Relaxed surfaces of GaAs (Pa-3)

Miller indices refer to the conventional cell with roughly a = 7.0 Å. A slab's termination, or an adsorbate's site, needn't be the most stable one. Unless it was free, the lattice is the bulk crystal's, which may come from another functional.

A (100) slab (12 As and 12 Ga atoms), relaxed in r2SCAN:
24
Lattice="6.9613 0 0 0 6.9613 0 0 0 22.3966" pbc="T T F"
As 5.901 0.98 6.723
As 4.541 4.461 6.723
Ga 0.719 2.25 7.637
Ga 2.762 5.731 7.637
Ga 4.602 2.464 8.176
Ga 5.84 5.945 8.176
As 2.565 1.05 8.533
As 0.915 4.53 8.533
As 5.957 2.5 10.383
As 4.485 5.98 10.383
Ga 1.083 1.101 10.638
Ga 2.398 4.581 10.638
Ga 4.563 1.101 11.759
Ga 5.879 4.581 11.759
As 2.477 2.5 12.014
As 1.004 5.98 12.014
As 6.046 1.05 13.863
As 4.396 4.53 13.863
Ga 1.121 2.464 14.22
Ga 2.359 5.945 14.22
Ga 4.199 2.25 14.759
Ga 6.243 5.731 14.759
As 2.42 0.98 15.674
As 1.061 4.461 15.674

A (100) slab (30 As and 30 Ga atoms), relaxed in r2SCAN:
60
Lattice="9.8448 0 0 0 9.8448 0 0 0 25.8772" pbc="T T F"
As 4.871 6.301 6.739
As 6.459 9.771 6.714
As 1.466 4.811 6.838
Ga 7.01 5.909 7.649
Ga 5.949 2.044 7.688
Ga 1.285 7.051 7.731
Ga 4.763 8.375 8.027
As 2.387 9.17 8.042
Ga 3.525 4.849 8.242
As 3.756 2.405 8.436
As 7.529 3.756 8.524
As 8.838 7.295 8.508
Ga 0.181 3.785 8.6
Ga 7.772 9.459 8.663
As 2.487 6.002 10.365
As 5.96 7.411 10.36
Ga 1.642 9.773 10.35
Ga 4.888 1.635 10.528
As 1.066 2.413 10.45
As 7.329 1.046 10.588
Ga 6.485 4.925 10.616
Ga 0 6.415 10.654
Ga 2.491 4.026 11.764
Ga 3.998 7.397 11.785
As 3.521 0.023 11.87
Ga 8.976 2.433 11.891
As 0.013 8.479 11.896
Ga 7.346 8.867 11.927
As 4.937 3.532 11.999
As 8.435 4.891 12.034
As 1.409 4.953 13.843
As 4.908 6.313 13.878
Ga 2.499 0.978 13.95
As 9.831 1.366 13.981
Ga 0.869 7.412 13.987
As 6.323 9.822 14.007
Ga 5.847 2.448 14.092
Ga 7.353 5.818 14.114
Ga 0 3.43 15.223
Ga 3.36 4.92 15.261
Ga 4.956 8.21 15.349
As 2.516 8.799 15.289
As 8.779 7.431 15.427
Ga 8.203 0.072 15.527
As 3.885 2.433 15.517
As 7.358 3.842 15.513
Ga 2.072 0.386 17.214
Ga 9.664 6.059 17.277
As 1.007 2.549 17.37
As 2.316 6.089 17.353
As 6.089 7.439 17.441
Ga 6.32 4.996 17.636
As 7.458 0.675 17.835
Ga 5.082 1.469 17.85
Ga 8.56 2.794 18.146
Ga 2.834 3.936 18.228
Ga 3.895 7.801 18.189
As 8.379 5.034 19.04
As 4.974 3.543 19.138
As 3.386 0.074 19.163

A (100) slab with As2 beyond the crystal's formula (32 As and 30 Ga atoms), relaxed in r2SCAN:
62
Lattice="6.9613 0 0 0 13.9226 0 0 0 25.8772" pbc="T T F"
As 4.49 2.55 6.741
As 4.402 9.206 6.742
As 0.911 1.086 6.787
As 0.875 7.178 7.073
Ga 5.632 11.02 7.687
Ga 2.162 13.164 7.662
Ga 5.68 4.31 7.827
Ga 2.405 2.556 8.053
Ga 5.862 1.159 8.223
Ga 2.389 8.881 8.188
As 1.071 4.969 8.309
Ga 5.791 7.871 8.278
As 1.035 11.175 8.403
As 4.484 12.976 8.478
As 4.21 6.003 8.657
As 2.465 1.059 10.314
As 5.987 2.53 10.399
As 5.949 9.428 10.381
As 2.5 7.907 10.502
Ga 1.098 12.793 10.521
Ga 1.116 5.857 10.615
Ga 4.568 11.539 10.605
Ga 4.569 4.605 10.654
Ga 4.541 1.112 11.754
Ga 1.068 2.344 11.829
Ga 1.057 9.381 11.792
Ga 4.591 8.07 11.85
As 5.982 12.965 11.941
As 2.473 4.407 11.997
As 6.007 5.983 12.028
As 2.48 11.452 11.973
As 0.955 7.94 13.85
As 0.979 0.957 13.936
As 4.481 2.47 13.904
As 4.488 9.516 13.88
Ga 2.371 5.853 14.027
Ga 5.893 11.578 14.049
Ga 5.905 4.542 14.085
Ga 2.42 12.811 14.123
Ga 2.392 9.318 15.223
Ga 2.393 2.384 15.272
Ga 5.846 8.065 15.263
Ga 5.863 1.129 15.356
As 4.461 6.016 15.376
As 1.013 4.494 15.496
As 0.975 11.392 15.478
As 4.496 12.864 15.563
As 2.752 7.92 17.221
As 2.477 0.946 17.399
As 5.926 2.747 17.474
Ga 1.17 6.052 17.599
As 5.89 8.954 17.568
Ga 4.572 5.041 17.69
Ga 1.099 12.764 17.655
Ga 4.556 11.367 17.824
Ga 1.281 9.612 18.05
Ga 4.799 0.759 18.215
Ga 1.329 2.903 18.191
As 6.086 6.744 18.804
As 2.56 4.717 19.135
As 2.472 11.373 19.136
As 6.05 12.836 19.09

A (100) slab with As4 beyond the crystal's formula (16 As and 12 Ga atoms), relaxed in r2SCAN:
28
Lattice="6.9613 0 0 0 6.9613 0 0 0 25.8772" pbc="T T F"
As 6.44 0.692 6.993
As 3.836 4.238 7.072
As 1.627 0.188 8.219
Ga 5.341 2.575 8.22
Ga 4.978 6.099 8.179
As 1.661 4.611 8.326
Ga 1.11 0.955 10.526
As 6.147 2.533 10.507
As 4.451 6.069 10.555
Ga 2.451 4.62 10.651
Ga 5.947 4.629 11.807
Ga 4.669 1.187 11.895
As 2.538 2.42 11.856
As 1.015 5.964 12.053
As 4.495 4.478 13.825
As 6.019 1.06 14.021
Ga 1.188 2.293 13.982
Ga 2.466 5.813 14.07
Ga 5.931 5.822 15.227
As 0.97 4.373 15.322
As 2.666 0.947 15.371
Ga 4.591 2.525 15.352
As 5.142 5.831 17.552
Ga 1.861 0.906 17.657
As 5.107 3.292 17.658
Ga 1.497 4.343 17.698
As 0.355 6.204 18.805
As 2.96 2.788 18.884

A (100) slab with Ga2 beyond the crystal's formula (24 As and 26 Ga atoms), relaxed in r2SCAN:
50
Lattice="6.9613 0 0 0 13.9226 0 0 0 26.5718" pbc="T T F"
Ga 4.568 6.742 7.702
As 2.53 1.114 8.799
As 6.044 2.507 8.79
As 5.999 9.3 8.82
As 2.578 8.002 8.919
Ga 4.677 4.484 9.175
Ga 4.746 11.158 9.681
Ga 1.279 13.264 9.739
Ga 1.246 6.233 9.86
Ga 4.545 1.235 10.217
Ga 1.058 2.449 10.256
Ga 1.037 9.37 10.322
Ga 4.581 8.107 10.474
As 2.574 4.406 10.596
As 2.484 11.391 10.605
As 5.935 13.031 10.559
As 5.921 6 10.658
As 1.029 1.004 12.448
As 4.513 2.458 12.472
As 1.055 7.957 12.466
As 4.52 9.492 12.553
Ga 5.871 4.522 12.701
Ga 2.471 5.855 12.697
Ga 5.932 11.586 12.703
Ga 2.438 12.86 12.739
Ga 5.919 1.063 13.832
Ga 2.452 2.337 13.868
Ga 5.952 8.068 13.875
Ga 2.39 9.401 13.871
As 1.039 4.43 14.019
As 4.536 5.966 14.106
As 1.032 11.465 14.1
As 4.51 12.919 14.124
As 2.44 7.922 15.913
As 2.454 0.892 16.013
As 5.965 2.532 15.966
As 6.055 9.517 15.976
Ga 1.101 5.816 16.098
Ga 4.517 4.553 16.25
Ga 4.539 11.474 16.316
Ga 1.064 12.687 16.354
Ga 4.727 7.69 16.712
Ga 4.76 0.658 16.833
Ga 1.265 2.765 16.89
Ga 1.196 9.439 17.397
As 6.058 5.92 17.653
As 2.518 4.623 17.752
As 2.563 11.415 17.781
As 6.011 12.809 17.773
Ga 1.087 7.181 18.869
